Relaxed structures: P-6m2 NbN(10-11) on P63/mmc Ta2GaC(0001)

6 cells of NbN(10-11) on 8 of Ta2GaC(0001), with [1-543] along [5-4-10]; the film is strained by +0.4% and −2.6% in the plane and +0.6% along its normal. The learned potential PET-MAD placed the film on the substrate, for up to three pairs of terminations. DFT then relaxed up to 6 Å on each side of the interface, with the rest of the substrate held and the rest of the film rigid, and the same atoms of each slab alone.

The interface (16 C, 16 Ga, 42 N, 42 Nb and 32 Ta atoms), relaxed in r2SCAN+rVV10:
148
Lattice="-1.5483 8.0451 0 -7.7415 -2.6817 0 0 0 40.32" pbc="T T F"
Ga -7.739 -0.894 7.396
Ga -4.643 -0.894 7.396
Ga -6.191 1.788 7.396
Ga -3.094 1.788 7.396
Ga -7.739 4.469 7.396
Ga -4.643 4.469 7.396
Ga -1.546 4.469 7.396
Ga -3.094 7.151 7.396
Ta -6.192 -1.783 9.521
Ta -7.74 0.899 9.521
Ta -4.644 0.899 9.521
Ta -1.547 0.899 9.521
Ta -6.192 3.58 9.521
Ta -3.095 3.58 9.521
Ta -4.644 6.262 9.521
Ta -1.547 6.262 9.521
C -7.739 -2.678 10.757
C -6.191 0.003 10.757
C -3.095 0.003 10.757
C -7.739 2.685 10.757
C -4.643 2.685 10.757
C -1.546 2.685 10.757
C -6.191 5.367 10.757
C -3.095 5.367 10.757
Ta -7.741 -0.89 12.015
Ta -4.645 -0.89 12.015
Ta -6.193 1.792 12.015
Ta -3.097 1.792 12.015
Ta -7.741 4.474 12.015
Ta -4.645 4.474 12.015
Ta -1.548 4.474 12.015
Ta -3.097 7.156 12.015
Ga -6.193 -1.788 14.168
Ga -7.742 0.894 14.168
Ga -4.645 0.894 14.168
Ga -1.548 0.894 14.168
Ga -6.193 3.576 14.168
Ga -3.097 3.576 14.168
Ga -4.645 6.257 14.168
Ga -1.548 6.257 14.168
Ta -7.757 -0.885 16.263
Ta -4.613 -0.896 16.348
Ta -6.151 1.793 16.308
Ta -7.72 4.48 16.275
Ta -1.595 4.474 16.277
Ta -3.156 7.153 16.326
Ta -3.136 1.782 16.372
Ta -4.649 4.455 16.379
C -0.028 0.014 17.446
C -7.743 2.696 17.445
C -6.164 0.01 17.518
C -1.584 2.701 17.522
C -3.124 5.349 17.605
C -6.174 5.36 17.607
C -3.117 -0.017 17.672
C -4.646 2.666 17.664
Ta -7.757 0.941 18.621
Ta -6.252 -1.767 18.686
Ta -1.538 6.293 18.655
Ta -1.523 0.911 18.771
Ta -6.246 3.567 18.831
Ta -3.058 3.55 18.907
Ta -4.658 0.848 18.973
Ta -4.583 6.21 18.997
Nb -6.873 0.25 21.169
Nb -2.93 1.671 21.207
Nb -8.605 2.508 21.159
Nb -4.796 3.938 21.22
Nb -6.633 6.123 21.208
Nb -2.625 7.457 21.17
N -4.659 0.338 21.419
N -4.388 6.129 21.37
N -2.586 3.836 21.479
N -6.465 2.542 21.596
N -0.787 1.563 21.665
N -8.267 4.719 21.718
Nb -3.403 -0.546 23.069
Nb -5.211 1.678 23.093
Nb -1.343 3.026 23.12
Nb -7.011 3.901 23.148
Nb -3.146 5.273 23.08
Nb -7.273 -1.906 23.16
N -6.903 0.285 23.456
N -3.033 1.616 23.453
N -8.718 2.509 23.466
N -4.825 3.854 23.453
N -6.63 6.102 23.454
N -2.785 7.421 23.463
Nb -5.618 -0.525 25.047
Nb -3.562 3.045 25.046
Nb -5.357 5.287 25.044
Nb -1.764 0.805 25.053
Nb -7.434 1.701 25.054
Nb -1.507 6.613 25.058
N -7.324 -1.939 25.373
N -3.454 -0.6 25.352
N -5.257 1.636 25.358
N -1.392 2.974 25.362
N -7.062 3.872 25.371
N -3.197 5.206 25.356
Nb -7.845 -0.507 26.969
Nb -3.975 0.834 26.969
Nb -5.781 3.069 26.969
Nb -1.91 4.41 26.969
Nb -7.587 5.304 26.969
Nb -3.717 6.644 26.969
N -5.671 -0.575 27.284
N -1.801 0.766 27.284
N -7.478 1.66 27.284
N -3.607 3.001 27.284
N -5.413 5.236 27.284
N -1.543 6.576 27.284
Nb -4.383 -1.373 28.888
Nb -0.512 -0.033 28.888
Nb -6.189 0.861 28.888
Nb -2.318 2.202 28.888
Nb -7.996 3.096 28.888
Nb -4.125 4.437 28.888
N -7.891 -0.551 29.197
N -4.02 0.79 29.197
N -5.826 3.025 29.197
N -1.955 4.366 29.197
N -7.633 5.26 29.197
N -3.762 6.601 29.197
Nb -6.608 -1.353 30.821
Nb -2.737 -0.012 30.821
Nb -8.414 0.882 30.821
Nb -4.543 2.223 30.821
Nb -6.349 4.458 30.821
Nb -2.479 5.799 30.821
N -4.427 -1.415 31.115
N -0.556 -0.074 31.115
N -6.233 0.82 31.115
N -2.363 2.16 31.115
N -8.04 3.054 31.115
N -4.169 4.395 31.115
Nb -4.92 0.05 32.709
Nb -1.049 1.391 32.709
Nb -6.726 2.285 32.709
Nb -2.856 3.626 32.709
Nb -8.533 4.52 32.709
Nb -4.662 5.861 32.709
N -6.718 -1.45 32.948
N -2.847 -0.109 32.948
N -4.654 2.126 32.948
N -0.783 3.466 32.948
N -6.46 4.36 32.948
N -2.589 5.701 32.948

The strained slab of P-6m2 NbN(10-11) alone (42 N and 42 Nb atoms), relaxed in r2SCAN+rVV10:
84
Lattice="-1.5483 8.0451 0 -7.7415 -2.6817 0 0 0 25.6" pbc="T T F"
Nb -6.877 0.314 6.921
Nb -3.006 1.655 6.921
Nb -8.684 2.549 6.921
Nb -4.813 3.889 6.921
Nb -6.619 6.124 6.921
Nb -2.748 7.465 6.921
N -4.678 0.277 7.262
N -0.807 1.618 7.262
N -6.484 2.512 7.262
N -2.613 3.853 7.262
N -8.29 4.747 7.262
N -4.42 6.087 7.262
Nb -7.289 -1.889 8.813
Nb -3.418 -0.549 8.813
Nb -5.224 1.686 8.813
Nb -1.354 3.027 8.813
Nb -7.031 3.921 8.813
Nb -3.16 5.262 8.813
N -6.914 0.283 9.098
N -3.043 1.623 9.098
N -8.72 2.517 9.098
N -4.849 3.858 9.098
N -6.656 6.093 9.098
N -2.785 7.434 9.098
Nb -5.645 -0.529 10.735
Nb -1.774 0.811 10.735
Nb -7.452 1.705 10.735
Nb -3.581 3.046 10.735
Nb -5.387 5.281 10.735
Nb -1.516 6.622 10.735
N -7.341 -1.938 11.045
N -3.47 -0.597 11.045
N -5.277 1.637 11.045
N -1.406 2.978 11.045
N -7.083 3.872 11.045
N -3.212 5.213 11.045
Nb -7.861 -0.503 12.653
Nb -3.99 0.838 12.653
Nb -5.796 3.073 12.653
Nb -1.926 4.414 12.653
Nb -7.603 5.307 12.653
Nb -3.732 6.648 12.653
N -5.687 -0.571 12.968
N -1.816 0.77 12.968
N -7.493 1.664 12.968
N -3.622 3.004 12.968
N -5.429 5.239 12.968
N -1.558 6.58 12.968
Nb -4.398 -1.37 14.572
Nb -0.528 -0.029 14.572
Nb -6.205 0.865 14.572
Nb -2.334 2.206 14.572
Nb -8.011 3.1 14.572
Nb -4.14 4.441 14.572
N -7.906 -0.547 14.881
N -4.035 0.794 14.881
N -5.841 3.029 14.881
N -1.971 4.37 14.881
N -7.648 5.263 14.881
N -3.777 6.604 14.881
Nb -6.623 -1.349 16.506
Nb -2.752 -0.008 16.506
Nb -4.558 2.227 16.506
Nb -0.688 3.568 16.506
Nb -6.365 4.462 16.506
Nb -2.494 5.802 16.506
N -4.442 -1.412 16.8
N -0.572 -0.071 16.8
N -6.249 0.823 16.8
N -2.378 2.164 16.8
N -8.055 3.058 16.8
N -4.184 4.399 16.8
Nb -4.935 0.054 18.394
Nb -1.065 1.395 18.394
Nb -6.742 2.289 18.394
Nb -2.871 3.63 18.394
Nb -8.548 4.523 18.394
Nb -4.677 5.864 18.394
N -6.733 -1.446 18.633
N -2.863 -0.105 18.633
N -4.669 2.129 18.633
N -0.798 3.47 18.633
N -6.475 4.364 18.633
N -2.605 5.705 18.633

The interface (16 C, 16 Ga, 42 N, 42 Nb and 32 Ta atoms), relaxed in r2SCAN+rVV10:
148
Lattice="-1.5483 8.0451 0 -7.7415 -2.6817 0 0 0 40.32" pbc="T T F"
Ta -7.738 -0.892 7.389
Ta -4.641 -0.892 7.389
Ta -6.189 1.79 7.389
Ta -3.093 1.79 7.389
Ta -7.738 4.471 7.389
Ta -4.641 4.471 7.389
Ta -1.544 4.471 7.389
Ta -3.093 7.153 7.389
C -7.737 -2.681 8.659
C -6.189 0.001 8.659
C -3.092 0.001 8.659
C -7.737 2.683 8.659
C -4.64 2.683 8.659
C -1.544 2.683 8.659
C -6.189 5.364 8.659
C -3.092 5.364 8.659
Ta -6.191 -1.786 9.899
Ta -7.74 0.896 9.899
Ta -4.643 0.896 9.899
Ta -1.546 0.895 9.899
Ta -6.191 3.577 9.899
Ta -3.095 3.577 9.899
Ta -4.643 6.259 9.899
Ta -1.546 6.259 9.899
Ga -7.742 -0.894 12.031
Ga -4.645 -0.894 12.031
Ga -6.193 1.788 12.031
Ga -3.097 1.788 12.031
Ga -7.742 4.47 12.031
Ga -4.645 4.47 12.031
Ga -1.548 4.47 12.031
Ga -3.097 7.151 12.031
Ta -6.194 -1.772 14.199
Ta -7.735 0.892 14.22
Ta -4.647 0.894 14.221
Ta -1.547 0.906 14.209
Ta -6.182 3.569 14.182
Ta -3.085 3.571 14.195
Ta -4.641 6.268 14.184
Ta -1.54 6.257 14.179
C -7.736 -2.675 15.424
C -7.739 2.683 15.413
C -4.655 2.68 15.428
C -6.182 5.366 15.401
C -3.084 5.363 15.395
C -6.204 0.01 15.475
C -3.099 0.007 15.45
C -1.563 2.693 15.453
Ta -7.721 4.464 16.599
Ta -4.626 4.471 16.61
Ta -3.084 7.134 16.621
Ta -7.776 -0.892 16.676
Ta -4.652 -0.91 16.653
Ta -6.207 1.816 16.692
Ta -3.123 1.809 16.678
Ta -1.544 4.489 16.665
Ga -6.335 -1.806 18.788
Ga -1.802 0.741 18.813
Ga -4.789 0.821 18.844
Ga -4.587 6.288 18.814
Ga -7.787 0.953 18.886
Ga -3.05 3.771 18.909
Ga -6.103 3.926 18.913
Ga -1.442 6.425 18.874
Nb -0.543 0.522 21.207
Nb -3.403 1.003 21.2
Nb -6.279 1.442 21.186
Nb -1.415 4.556 21.157
Nb -4.28 4.93 21.166
Nb -7.081 5.365 21.208
N -3.821 -1.189 21.633
N -6.638 -0.718 21.644
N -1.728 2.389 21.628
N -2.539 6.404 21.637
N -4.587 2.797 21.658
N -7.438 3.258 21.67
Nb -5.156 -0.518 23.125
Nb -7.991 -0.06 23.132
Nb -3.081 3.061 23.137
Nb -8.774 3.943 23.141
Nb -3.873 7.072 23.113
Nb -5.924 3.494 23.154
N -0.62 0.449 23.44
N -3.454 0.893 23.435
N -6.299 1.338 23.443
N -1.403 4.468 23.449
N -4.242 4.909 23.46
N -7.076 5.358 23.466
Nb -6.864 -1.983 25.062
Nb -1.961 1.142 25.059
Nb -4.799 1.588 25.063
Nb -7.64 2.037 25.066
Nb -2.737 5.166 25.063
Nb -5.572 5.614 25.065
N -5.173 -0.582 25.373
N -8.012 -0.138 25.376
N -3.108 2.989 25.376
N -5.947 3.437 25.38
N -8.787 3.886 25.378
N -3.882 7.017 25.369
Nb -3.671 -0.319 26.982
Nb -6.509 0.128 26.982
Nb -1.606 3.257 26.982
Nb -4.445 3.704 26.982
Nb -7.283 4.151 26.982
Nb -2.381 7.279 26.982
N -6.881 -2.046 27.297
N -1.978 1.083 27.297
N -4.817 1.53 27.297
N -7.655 1.977 27.297
N -2.752 5.105 27.297
N -5.591 5.552 27.297
Nb -5.378 -1.776 28.901
Nb -0.476 1.352 28.901
Nb -3.314 1.799 28.901
Nb -6.153 2.246 28.901
Nb -1.25 5.375 28.901
Nb -4.088 5.822 28.901
N -3.686 -0.38 29.21
N -6.525 0.067 29.21
N -1.622 3.196 29.21
N -4.46 3.643 29.21
N -7.299 4.089 29.21
N -2.396 7.218 29.21
Nb -2.184 -0.117 30.834
Nb -5.022 0.33 30.834
Nb -7.861 0.777 30.834
Nb -2.958 3.906 30.834
Nb -5.796 4.353 30.834
Nb -8.635 4.8 30.834
N -5.393 -1.835 31.128
N -0.49 1.293 31.128
N -3.328 1.74 31.128
N -6.167 2.187 31.128
N -1.264 5.316 31.128
N -4.102 5.763 31.128
Nb -6.716 -1.083 32.722
Nb -1.813 2.046 32.722
Nb -4.651 2.493 32.722
Nb -7.49 2.94 32.722
Nb -2.587 6.069 32.722
Nb -5.425 6.516 32.722
N -2.213 -0.261 32.961
N -5.051 0.186 32.961
N -7.89 0.632 32.961
N -2.987 3.761 32.961
N -5.825 4.208 32.961
N -8.664 4.655 32.961
